Relaxed crystal structures

Rh2Se9Cl6 (I41/a), relaxed in r2SCAN+rVV10:
{"group": "I4_1/a", "origin": 2, "cell": {"a": 12.213, "c": 23.541}, "sites": [["Rh", "16f", 0.111, 0.1099, 0.3598], ["Se", "8e", 0, 0.25, 0.4923], ["Se", "16f", 0.0046, 0.1051, 0.8239], ["Se", "16f", 0.0325, 0.3444, 0.9752], ["Se", "16f", 0.0791, 0.4233, 0.3782], ["Se", "16f", 0.1466, 0.0819, 0.9598], ["Cl", "16f", 0.1021, 0.4595, 0.7032], ["Cl", "16f", 0.127, 0.0545, 0.0942], ["Cl", "16f", 0.1298, 0.4823, 0.5638]]}

CrRh7Se36Cl24 (P1), relaxed in r2SCAN+rVV10:
{"group": "P1", "cell": {"a": 12.263, "b": 12.219, "c": 14.63, "alpha": 65.15, "beta": 65.15, "gamma": 89.81}, "sites": [["Cr", "1a", 0.5187, 0.537, 0.7227], ["Rh", "1a", 0.4709, 0.4693, 0.2776], ["Rh", "1a", 0.7506, 0.0283, 0.2201], ["Rh", "1a", 0.2484, 0.9723, 0.7804], ["Rh", "1a", 0.7514, 0.2509, 0.7182], ["Rh", "1a", 0.2489, 0.7492, 0.2812], ["Rh", "1a", 0.0287, 0.2507, 0.2201], ["Rh", "1a", 0.9705, 0.7504, 0.7808], ["Se", "1a", 0.5088, 0.2515, 0.9853], ["Se", "1a", 0.4908, 0.7444, 0.0148], ["Se", "1a", 0.7573, 0.0096, 0.4842], ["Se", "1a", 0.2432, 0.9922, 0.5158], ["Se", "1a", 0.1716, 0.0722, 0.647], ["Se", "1a", 0.828, 0.9293, 0.3532], ["Se", "1a", 0.2807, 0.6723, 0.1479], ["Se", "1a", 0.7194, 0.3274, 0.852], ["Se", "1a", 0.1808, 0.7815, 0.6491], ["Se", "1a", 0.818, 0.2198, 0.3513], ["Se", "1a", 0.5703, 0.6807, 0.1461], ["Se", "1a", 0.4256, 0.3063, 0.8582], ["Se", "1a", 0.9904, 0.6828, 0.9516], ["Se", "1a", 0.0075, 0.3187, 0.0497], ["Se", "1a", 0.3705, 0.4906, 0.4482], ["Se", "1a", 0.6351, 0.5079, 0.544], ["Se", "1a", 0.056, 0.8723, 0.95], ["Se", "1a", 0.9427, 0.1297, 0.0506], ["Se", "1a", 0.1816, 0.556, 0.4503], ["Se", "1a", 0.8205, 0.444, 0.5486], ["Se", "1a", 0.5442, 0.1973, 0.7543], ["Se", "1a", 0.4568, 0.8007, 0.2431], ["Se", "1a", 0.0437, 0.042, 0.2577], ["Se", "1a", 0.9555, 0.9592, 0.7425], ["Se", "1a", 0.7041, 0.5425, 0.7598], ["Se", "1a", 0.299, 0.4554, 0.2419], ["Se", "1a", 0.6986, 0.2008, 0.2555], ["Se", "1a", 0.2992, 0.7992, 0.7461], ["Se", "1a", 0.8933, 0.9614, 0.9179], ["Se", "1a", 0.1049, 0.0398, 0.0825], ["Se", "1a", 0.123, 0.3938, 0.4184], ["Se", "1a", 0.877, 0.606, 0.5825], ["Se", "1a", 0.1826, 0.6235, 0.923], ["Se", "1a", 0.8139, 0.3774, 0.079], ["Se", "1a", 0.4606, 0.6846, 0.4168], ["Se", "1a", 0.5446, 0.3152, 0.5771], ["Cl", "1a", 0.1966, 0.8359, 0.4074], ["Cl", "1a", 0.8044, 0.1633, 0.5926], ["Cl", "1a", 0.7574, 0.6976, 0.9059], ["Cl", "1a", 0.2413, 0.3011, 0.096], ["Cl", "1a", 0.3992, 0.2556, 0.4031], ["Cl", "1a", 0.6008, 0.7397, 0.6002], ["Cl", "1a", 0.3345, 0.9007, 0.9072], ["Cl", "1a", 0.6634, 0.0987, 0.0944], ["Cl", "1a", 0.7801, 0.8505, 0.1889], ["Cl", "1a", 0.2199, 0.1509, 0.8099], ["Cl", "1a", 0.9603, 0.2795, 0.6855], ["Cl", "1a", 0.0397, 0.7208, 0.3145], ["Cl", "1a", 0.0324, 0.4603, 0.1877], ["Cl", "1a", 0.9699, 0.5408, 0.8132], ["Cl", "1a", 0.3519, 0.5278, 0.6909], ["Cl", "1a", 0.6485, 0.4655, 0.3078], ["Cl", "1a", 0.3051, 0.9536, 0.1289], ["Cl", "1a", 0.6946, 0.0465, 0.8713], ["Cl", "1a", 0.922, 0.8083, 0.6269], ["Cl", "1a", 0.0791, 0.1936, 0.3729], ["Cl", "1a", 0.5663, 0.4194, 0.1242], ["Cl", "1a", 0.4302, 0.5706, 0.8784], ["Cl", "1a", 0.4519, 0.0668, 0.6277], ["Cl", "1a", 0.5478, 0.9307, 0.3737]]}

Rh7ReSe36Cl24 (P1), relaxed in r2SCAN+rVV10:
{"group": "P1", "cell": {"a": 12.216, "b": 12.33, "c": 14.592, "alpha": 65.03, "beta": 65.46, "gamma": 90.22}, "sites": [["Re", "1a", 0.5175, 0.5299, 0.7247], ["Rh", "1a", 0.4724, 0.4711, 0.2776], ["Rh", "1a", 0.7509, 0.0291, 0.2208], ["Rh", "1a", 0.2474, 0.9697, 0.7808], ["Rh", "1a", 0.7543, 0.2489, 0.7173], ["Rh", "1a", 0.2489, 0.7478, 0.2818], ["Rh", "1a", 0.0314, 0.2528, 0.218], ["Rh", "1a", 0.9669, 0.75, 0.7817], ["Se", "1a", 0.5083, 0.2514, 0.9855], ["Se", "1a", 0.4904, 0.7448, 0.0145], ["Se", "1a", 0.7616, 0.0119, 0.4846], ["Se", "1a", 0.2401, 0.9918, 0.5155], ["Se", "1a", 0.1698, 0.0699, 0.6473], ["Se", "1a", 0.8296, 0.932, 0.3541], ["Se", "1a", 0.28, 0.6716, 0.1487], ["Se", "1a", 0.7185, 0.322, 0.853], ["Se", "1a", 0.1774, 0.7824, 0.6493], ["Se", "1a", 0.8207, 0.2205, 0.3507], ["Se", "1a", 0.5716, 0.6815, 0.1453], ["Se", "1a", 0.4254, 0.3157, 0.8547], ["Se", "1a", 0.9868, 0.6827, 0.9532], ["Se", "1a", 0.0079, 0.3196, 0.048], ["Se", "1a", 0.3741, 0.4927, 0.4477], ["Se", "1a", 0.6267, 0.5031, 0.5521], ["Se", "1a", 0.0549, 0.8704, 0.9514], ["Se", "1a", 0.9428, 0.131, 0.0499], ["Se", "1a", 0.1831, 0.5555, 0.4516], ["Se", "1a", 0.8182, 0.4423, 0.5496], ["Se", "1a", 0.5462, 0.1921, 0.7546], ["Se", "1a", 0.458, 0.8007, 0.2418], ["Se", "1a", 0.0466, 0.0457, 0.2561], ["Se", "1a", 0.953, 0.9571, 0.7434], ["Se", "1a", 0.7038, 0.5383, 0.7601], ["Se", "1a", 0.2988, 0.4568, 0.2429], ["Se", "1a", 0.6988, 0.1998, 0.2564], ["Se", "1a", 0.2968, 0.7984, 0.7471], ["Se", "1a", 0.8922, 0.9593, 0.9189], ["Se", "1a", 0.1058, 0.0425, 0.0814], ["Se", "1a", 0.1233, 0.394, 0.4207], ["Se", "1a", 0.8772, 0.6038, 0.5802], ["Se", "1a", 0.1788, 0.6238, 0.9253], ["Se", "1a", 0.813, 0.376, 0.0791], ["Se", "1a", 0.4648, 0.6867, 0.4143], ["Se", "1a", 0.5447, 0.3052, 0.5817], ["Cl", "1a", 0.1966, 0.8335, 0.4081], ["Cl", "1a", 0.8162, 0.167, 0.5881], ["Cl", "1a", 0.7532, 0.6962, 0.906], ["Cl", "1a", 0.2445, 0.3071, 0.0919], ["Cl", "1a", 0.3997, 0.2587, 0.4048], ["Cl", "1a", 0.5968, 0.7431, 0.6025], ["Cl", "1a", 0.3352, 0.8989, 0.9068], ["Cl", "1a", 0.6622, 0.0975, 0.0955], ["Cl", "1a", 0.7808, 0.8532, 0.1896], ["Cl", "1a", 0.2204, 0.1467, 0.8105], ["Cl", "1a", 0.9636, 0.282, 0.6881], ["Cl", "1a", 0.0391, 0.7194, 0.3151], ["Cl", "1a", 0.0329, 0.4597, 0.1877], ["Cl", "1a", 0.966, 0.5421, 0.8138], ["Cl", "1a", 0.341, 0.5346, 0.6975], ["Cl", "1a", 0.6522, 0.469, 0.3057], ["Cl", "1a", 0.3049, 0.9512, 0.1291], ["Cl", "1a", 0.6969, 0.0449, 0.8699], ["Cl", "1a", 0.9179, 0.8062, 0.6273], ["Cl", "1a", 0.0848, 0.1965, 0.3697], ["Cl", "1a", 0.5655, 0.4199, 0.1255], ["Cl", "1a", 0.434, 0.5854, 0.8748], ["Cl", "1a", 0.4505, 0.0592, 0.6251], ["Cl", "1a", 0.548, 0.9303, 0.3748]]}

Rh7TaSe36Cl24 (P1), relaxed in r2SCAN+rVV10:
{"group": "P1", "cell": {"a": 12.239, "b": 12.348, "c": 14.708, "alpha": 65.18, "beta": 65.65, "gamma": 90.63}, "sites": [["Ta", "1a", 0.5046, 0.5359, 0.7385], ["Rh", "1a", 0.4728, 0.4718, 0.2757], ["Rh", "1a", 0.7524, 0.0276, 0.2193], ["Rh", "1a", 0.243, 0.9723, 0.7827], ["Rh", "1a", 0.7546, 0.2452, 0.715], ["Rh", "1a", 0.2489, 0.7464, 0.285], ["Rh", "1a", 0.0301, 0.2528, 0.2188], ["Rh", "1a", 0.9633, 0.7529, 0.782], ["Se", "1a", 0.516, 0.2428, 0.9845], ["Se", "1a", 0.4869, 0.7487, 0.0182], ["Se", "1a", 0.7606, 0.0125, 0.4823], ["Se", "1a", 0.2398, 0.9922, 0.5187], ["Se", "1a", 0.1685, 0.0718, 0.6481], ["Se", "1a", 0.8287, 0.9321, 0.3535], ["Se", "1a", 0.2778, 0.6716, 0.1526], ["Se", "1a", 0.7219, 0.3143, 0.8516], ["Se", "1a", 0.1734, 0.7833, 0.6524], ["Se", "1a", 0.8193, 0.2205, 0.349], ["Se", "1a", 0.5707, 0.6825, 0.1458], ["Se", "1a", 0.4194, 0.3072, 0.8646], ["Se", "1a", 0.9786, 0.6874, 0.9539], ["Se", "1a", 0.0083, 0.3184, 0.0494], ["Se", "1a", 0.3766, 0.492, 0.4451], ["Se", "1a", 0.6306, 0.5, 0.5512], ["Se", "1a", 0.05, 0.876, 0.9503], ["Se", "1a", 0.9448, 0.1286, 0.0517], ["Se", "1a", 0.1847, 0.5535, 0.452], ["Se", "1a", 0.8184, 0.44, 0.5507], ["Se", "1a", 0.5468, 0.1886, 0.7533], ["Se", "1a", 0.4584, 0.7998, 0.2436], ["Se", "1a", 0.0455, 0.0457, 0.2578], ["Se", "1a", 0.9512, 0.9602, 0.7417], ["Se", "1a", 0.7055, 0.5384, 0.7586], ["Se", "1a", 0.2981, 0.4574, 0.243], ["Se", "1a", 0.6995, 0.1983, 0.2538], ["Se", "1a", 0.289, 0.7995, 0.7524], ["Se", "1a", 0.8889, 0.9642, 0.9152], ["Se", "1a", 0.1056, 0.0404, 0.0856], ["Se", "1a", 0.1239, 0.3933, 0.4201], ["Se", "1a", 0.876, 0.6027, 0.5804], ["Se", "1a", 0.1666, 0.6271, 0.9297], ["Se", "1a", 0.8144, 0.3742, 0.0785], ["Se", "1a", 0.4681, 0.6853, 0.4127], ["Se", "1a", 0.5416, 0.306, 0.5835], ["Cl", "1a", 0.1989, 0.8313, 0.4108], ["Cl", "1a", 0.8147, 0.1676, 0.583], ["Cl", "1a", 0.7495, 0.7006, 0.9029], ["Cl", "1a", 0.2429, 0.306, 0.0958], ["Cl", "1a", 0.4007, 0.2592, 0.402], ["Cl", "1a", 0.5774, 0.7436, 0.5977], ["Cl", "1a", 0.3282, 0.8995, 0.91], ["Cl", "1a", 0.6693, 0.094, 0.0913], ["Cl", "1a", 0.7821, 0.8515, 0.1896], ["Cl", "1a", 0.2178, 0.1487, 0.8115], ["Cl", "1a", 0.9653, 0.2797, 0.6829], ["Cl", "1a", 0.0393, 0.7181, 0.3187], ["Cl", "1a", 0.0318, 0.4598, 0.1874], ["Cl", "1a", 0.9633, 0.5445, 0.8162], ["Cl", "1a", 0.3388, 0.5204, 0.6976], ["Cl", "1a", 0.6532, 0.4705, 0.3019], ["Cl", "1a", 0.3035, 0.9492, 0.1339], ["Cl", "1a", 0.6971, 0.04, 0.8639], ["Cl", "1a", 0.919, 0.8086, 0.6266], ["Cl", "1a", 0.083, 0.1973, 0.3693], ["Cl", "1a", 0.5654, 0.4222, 0.1242], ["Cl", "1a", 0.4343, 0.5854, 0.8851], ["Cl", "1a", 0.446, 0.0621, 0.6284], ["Cl", "1a", 0.5479, 0.9321, 0.3689]]}

MnRh7Se36Cl24 (P1), relaxed in r2SCAN+rVV10:
{"group": "P1", "cell": {"a": 12.21, "b": 12.253, "c": 14.651, "alpha": 64.94, "beta": 65.3, "gamma": 89.79}, "sites": [["Mn", "1a", 0.5085, 0.5432, 0.7294], ["Rh", "1a", 0.4722, 0.4689, 0.2762], ["Rh", "1a", 0.7501, 0.0283, 0.22], ["Rh", "1a", 0.2475, 0.9745, 0.782], ["Rh", "1a", 0.7512, 0.2522, 0.718], ["Rh", "1a", 0.249, 0.7483, 0.2823], ["Rh", "1a", 0.0294, 0.2491, 0.22], ["Rh", "1a", 0.9693, 0.7514, 0.7825], ["Se", "1a", 0.508, 0.2544, 0.9842], ["Se", "1a", 0.4913, 0.7471, 0.0152], ["Se", "1a", 0.7573, 0.0097, 0.4838], ["Se", "1a", 0.2432, 0.9918, 0.518], ["Se", "1a", 0.1709, 0.0728, 0.6476], ["Se", "1a", 0.8274, 0.9292, 0.3536], ["Se", "1a", 0.2808, 0.6739, 0.1478], ["Se", "1a", 0.7191, 0.328, 0.8511], ["Se", "1a", 0.1809, 0.7819, 0.6526], ["Se", "1a", 0.8183, 0.2196, 0.3503], ["Se", "1a", 0.5715, 0.6808, 0.1461], ["Se", "1a", 0.4239, 0.3096, 0.8572], ["Se", "1a", 0.9887, 0.6841, 0.9537], ["Se", "1a", 0.0087, 0.3179, 0.0491], ["Se", "1a", 0.3715, 0.4876, 0.4479], ["Se", "1a", 0.6502, 0.5119, 0.5309], ["Se", "1a", 0.0542, 0.8737, 0.951], ["Se", "1a", 0.9429, 0.1292, 0.0507], ["Se", "1a", 0.1817, 0.5539, 0.4498], ["Se", "1a", 0.8282, 0.445, 0.547], ["Se", "1a", 0.5441, 0.2048, 0.7497], ["Se", "1a", 0.4577, 0.7986, 0.2447], ["Se", "1a", 0.0442, 0.0408, 0.2582], ["Se", "1a", 0.9539, 0.9599, 0.7433], ["Se", "1a", 0.702, 0.5437, 0.7598], ["Se", "1a", 0.2998, 0.4567, 0.2401], ["Se", "1a", 0.6985, 0.2007, 0.2544], ["Se", "1a", 0.2989, 0.8008, 0.7502], ["Se", "1a", 0.891, 0.9625, 0.9182], ["Se", "1a", 0.1054, 0.0387, 0.0835], ["Se", "1a", 0.1236, 0.3936, 0.4162], ["Se", "1a", 0.8766, 0.6082, 0.5847], ["Se", "1a", 0.1825, 0.6253, 0.9278], ["Se", "1a", 0.8147, 0.377, 0.0776], ["Se", "1a", 0.4614, 0.6804, 0.4181], ["Se", "1a", 0.5545, 0.3233, 0.5664], ["Cl", "1a", 0.1966, 0.8315, 0.4107], ["Cl", "1a", 0.805, 0.1655, 0.592], ["Cl", "1a", 0.7553, 0.6987, 0.9051], ["Cl", "1a", 0.2429, 0.2981, 0.0972], ["Cl", "1a", 0.4, 0.2551, 0.4012], ["Cl", "1a", 0.5976, 0.7409, 0.6032], ["Cl", "1a", 0.3336, 0.906, 0.9092], ["Cl", "1a", 0.6625, 0.0989, 0.094], ["Cl", "1a", 0.7795, 0.8506, 0.1896], ["Cl", "1a", 0.2197, 0.1547, 0.8081], ["Cl", "1a", 0.9603, 0.2777, 0.6876], ["Cl", "1a", 0.0391, 0.7213, 0.3152], ["Cl", "1a", 0.0334, 0.4584, 0.1876], ["Cl", "1a", 0.9684, 0.542, 0.8153], ["Cl", "1a", 0.3479, 0.5257, 0.6938], ["Cl", "1a", 0.652, 0.4637, 0.3038], ["Cl", "1a", 0.3055, 0.9538, 0.1317], ["Cl", "1a", 0.6907, 0.0472, 0.8717], ["Cl", "1a", 0.9218, 0.8103, 0.6275], ["Cl", "1a", 0.0795, 0.1921, 0.3731], ["Cl", "1a", 0.5665, 0.4202, 0.1226], ["Cl", "1a", 0.4251, 0.5746, 0.8924], ["Cl", "1a", 0.4514, 0.0679, 0.6293], ["Cl", "1a", 0.5472, 0.9294, 0.3739]]}

Rh7MoSe36Cl24 (P1), relaxed in r2SCAN+rVV10:
{"group": "P1", "cell": {"a": 12.274, "b": 12.258, "c": 14.636, "alpha": 65.21, "beta": 65.18, "gamma": 90.02}, "sites": [["Mo", "1a", 0.5156, 0.5334, 0.7256], ["Rh", "1a", 0.4713, 0.4702, 0.2771], ["Rh", "1a", 0.7506, 0.0283, 0.2203], ["Rh", "1a", 0.2464, 0.9727, 0.7812], ["Rh", "1a", 0.7522, 0.2504, 0.7174], ["Rh", "1a", 0.2484, 0.7482, 0.2824], ["Rh", "1a", 0.0297, 0.2512, 0.2187], ["Rh", "1a", 0.9678, 0.7514, 0.7817], ["Se", "1a", 0.5099, 0.2464, 0.9866], ["Se", "1a", 0.4902, 0.7456, 0.0154], ["Se", "1a", 0.7579, 0.0116, 0.4838], ["Se", "1a", 0.2419, 0.9919, 0.5168], ["Se", "1a", 0.1705, 0.0721, 0.6473], ["Se", "1a", 0.8273, 0.9303, 0.3538], ["Se", "1a", 0.2803, 0.6722, 0.1488], ["Se", "1a", 0.7193, 0.324, 0.8529], ["Se", "1a", 0.1782, 0.7818, 0.6506], ["Se", "1a", 0.8194, 0.2208, 0.3499], ["Se", "1a", 0.5702, 0.6815, 0.1461], ["Se", "1a", 0.4225, 0.2987, 0.862], ["Se", "1a", 0.9862, 0.6846, 0.9531], ["Se", "1a", 0.0084, 0.3185, 0.0485], ["Se", "1a", 0.3711, 0.4909, 0.4479], ["Se", "1a", 0.635, 0.5061, 0.5427], ["Se", "1a", 0.0535, 0.8737, 0.9504], ["Se", "1a", 0.943, 0.1288, 0.0509], ["Se", "1a", 0.1817, 0.5551, 0.451], ["Se", "1a", 0.8213, 0.4437, 0.5489], ["Se", "1a", 0.5458, 0.1947, 0.7528], ["Se", "1a", 0.4564, 0.8002, 0.2439], ["Se", "1a", 0.0436, 0.0427, 0.2577], ["Se", "1a", 0.9541, 0.9597, 0.7426], ["Se", "1a", 0.7051, 0.5405, 0.7623], ["Se", "1a", 0.2994, 0.4562, 0.2417], ["Se", "1a", 0.6994, 0.2007, 0.255], ["Se", "1a", 0.2956, 0.7992, 0.7485], ["Se", "1a", 0.8919, 0.9629, 0.9174], ["Se", "1a", 0.1043, 0.0391, 0.0834], ["Se", "1a", 0.1233, 0.3938, 0.4182], ["Se", "1a", 0.8767, 0.6051, 0.5827], ["Se", "1a", 0.1777, 0.625, 0.9262], ["Se", "1a", 0.8149, 0.3766, 0.0781], ["Se", "1a", 0.4605, 0.6846, 0.417], ["Se", "1a", 0.5447, 0.3121, 0.5771], ["Cl", "1a", 0.1959, 0.8341, 0.409], ["Cl", "1a", 0.8079, 0.1656, 0.5899], ["Cl", "1a", 0.7546, 0.6993, 0.9056], ["Cl", "1a", 0.2425, 0.301, 0.0946], ["Cl", "1a", 0.3993, 0.2569, 0.4028], ["Cl", "1a", 0.5942, 0.7456, 0.5978], ["Cl", "1a", 0.3317, 0.9017, 0.9085], ["Cl", "1a", 0.6652, 0.0972, 0.0936], ["Cl", "1a", 0.7795, 0.8504, 0.1903], ["Cl", "1a", 0.2191, 0.1515, 0.8095], ["Cl", "1a", 0.9607, 0.2798, 0.686], ["Cl", "1a", 0.0394, 0.7201, 0.3156], ["Cl", "1a", 0.0335, 0.46, 0.1868], ["Cl", "1a", 0.9672, 0.5422, 0.8147], ["Cl", "1a", 0.3377, 0.526, 0.697], ["Cl", "1a", 0.6493, 0.4666, 0.3063], ["Cl", "1a", 0.3042, 0.9523, 0.1306], ["Cl", "1a", 0.6946, 0.0457, 0.8696], ["Cl", "1a", 0.9204, 0.8084, 0.6273], ["Cl", "1a", 0.0806, 0.1948, 0.3711], ["Cl", "1a", 0.5666, 0.4202, 0.1239], ["Cl", "1a", 0.4252, 0.5764, 0.8834], ["Cl", "1a", 0.45, 0.0654, 0.6279], ["Cl", "1a", 0.5468, 0.9321, 0.3723]]}

Rh7VSe36Cl24 (P1), relaxed in r2SCAN+rVV10:
{"group": "P1", "cell": {"a": 12.261, "b": 12.259, "c": 14.641, "alpha": 65.1, "beta": 65.18, "gamma": 89.87}, "sites": [["V", "1a", 0.5118, 0.542, 0.7218], ["Rh", "1a", 0.4709, 0.4691, 0.2762], ["Rh", "1a", 0.7517, 0.0273, 0.2211], ["Rh", "1a", 0.2472, 0.9735, 0.7808], ["Rh", "1a", 0.7517, 0.2503, 0.718], ["Rh", "1a", 0.2488, 0.7484, 0.2819], ["Rh", "1a", 0.0299, 0.2517, 0.2187], ["Rh", "1a", 0.9687, 0.7512, 0.7821], ["Se", "1a", 0.5099, 0.2479, 0.987], ["Se", "1a", 0.4902, 0.7454, 0.0147], ["Se", "1a", 0.7604, 0.0123, 0.4834], ["Se", "1a", 0.2421, 0.9919, 0.5166], ["Se", "1a", 0.1706, 0.0723, 0.6471], ["Se", "1a", 0.8301, 0.9307, 0.3536], ["Se", "1a", 0.2802, 0.673, 0.148], ["Se", "1a", 0.7204, 0.324, 0.8531], ["Se", "1a", 0.1791, 0.7821, 0.651], ["Se", "1a", 0.8193, 0.2212, 0.3497], ["Se", "1a", 0.5703, 0.6804, 0.1454], ["Se", "1a", 0.4271, 0.3044, 0.86], ["Se", "1a", 0.9881, 0.6845, 0.9531], ["Se", "1a", 0.0082, 0.3186, 0.0487], ["Se", "1a", 0.3707, 0.489, 0.4472], ["Se", "1a", 0.6371, 0.5085, 0.5416], ["Se", "1a", 0.0546, 0.8736, 0.9503], ["Se", "1a", 0.9432, 0.129, 0.051], ["Se", "1a", 0.1815, 0.5549, 0.4502], ["Se", "1a", 0.8209, 0.444, 0.5495], ["Se", "1a", 0.5445, 0.1978, 0.7537], ["Se", "1a", 0.457, 0.7991, 0.2436], ["Se", "1a", 0.0458, 0.0437, 0.2568], ["Se", "1a", 0.9541, 0.9595, 0.743], ["Se", "1a", 0.7021, 0.5365, 0.7642], ["Se", "1a", 0.2988, 0.4566, 0.2406], ["Se", "1a", 0.6992, 0.1998, 0.2553], ["Se", "1a", 0.2973, 0.8003, 0.7479], ["Se", "1a", 0.8921, 0.9625, 0.9179], ["Se", "1a", 0.1058, 0.04, 0.0826], ["Se", "1a", 0.1229, 0.394, 0.4174], ["Se", "1a", 0.8757, 0.6032, 0.5864], ["Se", "1a", 0.1808, 0.625, 0.9253], ["Se", "1a", 0.8141, 0.3761, 0.0783], ["Se", "1a", 0.4618, 0.6817, 0.4162], ["Se", "1a", 0.546, 0.3165, 0.5758], ["Cl", "1a", 0.1973, 0.8336, 0.4089], ["Cl", "1a", 0.8055, 0.1651, 0.591], ["Cl", "1a", 0.7554, 0.6985, 0.9058], ["Cl", "1a", 0.2426, 0.3011, 0.0952], ["Cl", "1a", 0.3986, 0.2557, 0.4014], ["Cl", "1a", 0.6054, 0.7407, 0.6037], ["Cl", "1a", 0.3331, 0.903, 0.9079], ["Cl", "1a", 0.6631, 0.0954, 0.0965], ["Cl", "1a", 0.7814, 0.8499, 0.1905], ["Cl", "1a", 0.2192, 0.1521, 0.8092], ["Cl", "1a", 0.961, 0.2788, 0.6852], ["Cl", "1a", 0.0395, 0.721, 0.3158], ["Cl", "1a", 0.0333, 0.4605, 0.1864], ["Cl", "1a", 0.9688, 0.5419, 0.8154], ["Cl", "1a", 0.3443, 0.5196, 0.6964], ["Cl", "1a", 0.6486, 0.4643, 0.3061], ["Cl", "1a", 0.3053, 0.9528, 0.1302], ["Cl", "1a", 0.6942, 0.0457, 0.8707], ["Cl", "1a", 0.9209, 0.8074, 0.628], ["Cl", "1a", 0.0802, 0.195, 0.3716], ["Cl", "1a", 0.5663, 0.4197, 0.1229], ["Cl", "1a", 0.4244, 0.575, 0.8807], ["Cl", "1a", 0.4507, 0.0674, 0.6277], ["Cl", "1a", 0.5499, 0.9271, 0.3764]]}

Rh7WSe36Cl24 (P1), relaxed in r2SCAN+rVV10:
{"group": "P1", "cell": {"a": 12.252, "b": 12.29, "c": 14.628, "alpha": 65.22, "beta": 65.35, "gamma": 90.25}, "sites": [["W", "1a", 0.516, 0.5324, 0.7253], ["Rh", "1a", 0.4715, 0.4709, 0.2773], ["Rh", "1a", 0.7511, 0.0287, 0.2199], ["Rh", "1a", 0.2456, 0.9725, 0.7815], ["Rh", "1a", 0.753, 0.2495, 0.7171], ["Rh", "1a", 0.2483, 0.7481, 0.2824], ["Rh", "1a", 0.0304, 0.2519, 0.2183], ["Rh", "1a", 0.9659, 0.7518, 0.7818], ["Se", "1a", 0.5114, 0.2459, 0.9859], ["Se", "1a", 0.4895, 0.7457, 0.0156], ["Se", "1a", 0.7596, 0.012, 0.4834], ["Se", "1a", 0.2407, 0.9922, 0.5169], ["Se", "1a", 0.1696, 0.0719, 0.6475], ["Se", "1a", 0.8281, 0.9312, 0.3535], ["Se", "1a", 0.2796, 0.6718, 0.1492], ["Se", "1a", 0.72, 0.3229, 0.8524], ["Se", "1a", 0.1763, 0.7825, 0.6507], ["Se", "1a", 0.8199, 0.2208, 0.3497], ["Se", "1a", 0.5703, 0.6818, 0.146], ["Se", "1a", 0.4241, 0.3036, 0.8596], ["Se", "1a", 0.9841, 0.6853, 0.9535], ["Se", "1a", 0.0086, 0.319, 0.0482], ["Se", "1a", 0.3719, 0.492, 0.4478], ["Se", "1a", 0.6313, 0.5054, 0.5462], ["Se", "1a", 0.0526, 0.874, 0.9506], ["Se", "1a", 0.9435, 0.1295, 0.0504], ["Se", "1a", 0.1818, 0.5553, 0.4511], ["Se", "1a", 0.821, 0.4426, 0.549], ["Se", "1a", 0.5459, 0.1942, 0.7531], ["Se", "1a", 0.4566, 0.8004, 0.2436], ["Se", "1a", 0.0448, 0.044, 0.2571], ["Se", "1a", 0.9527, 0.9596, 0.7426], ["Se", "1a", 0.7028, 0.5402, 0.7609], ["Se", "1a", 0.2989, 0.4566, 0.2422], ["Se", "1a", 0.6995, 0.2004, 0.2548], ["Se", "1a", 0.2938, 0.7995, 0.749], ["Se", "1a", 0.8908, 0.9628, 0.9174], ["Se", "1a", 0.1051, 0.0404, 0.0829], ["Se", "1a", 0.1231, 0.3939, 0.4189], ["Se", "1a", 0.8769, 0.6033, 0.582], ["Se", "1a", 0.1751, 0.6256, 0.9267], ["Se", "1a", 0.8147, 0.3763, 0.0781], ["Se", "1a", 0.4622, 0.6856, 0.4159], ["Se", "1a", 0.5433, 0.3101, 0.5789], ["Cl", "1a", 0.1957, 0.8336, 0.4091], ["Cl", "1a", 0.8097, 0.1661, 0.5886], ["Cl", "1a", 0.7525, 0.6993, 0.9052], ["Cl", "1a", 0.2434, 0.3029, 0.0939], ["Cl", "1a", 0.3994, 0.258, 0.4036], ["Cl", "1a", 0.5887, 0.744, 0.5973], ["Cl", "1a", 0.3313, 0.9011, 0.9087], ["Cl", "1a", 0.6657, 0.0969, 0.0929], ["Cl", "1a", 0.7798, 0.8513, 0.19], ["Cl", "1a", 0.2189, 0.1506, 0.8102], ["Cl", "1a", 0.9617, 0.2789, 0.6867], ["Cl", "1a", 0.0396, 0.7203, 0.3143], ["Cl", "1a", 0.0334, 0.4599, 0.187], ["Cl", "1a", 0.9651, 0.543, 0.815], ["Cl", "1a", 0.3347, 0.5267, 0.7019], ["Cl", "1a", 0.6503, 0.4682, 0.3059], ["Cl", "1a", 0.3045, 0.9518, 0.1306], ["Cl", "1a", 0.6946, 0.0445, 0.869], ["Cl", "1a", 0.9187, 0.8083, 0.6272], ["Cl", "1a", 0.082, 0.1956, 0.3704], ["Cl", "1a", 0.566, 0.4206, 0.1247], ["Cl", "1a", 0.4263, 0.5788, 0.8799], ["Cl", "1a", 0.4495, 0.0643, 0.628], ["Cl", "1a", 0.547, 0.9328, 0.3716]]}
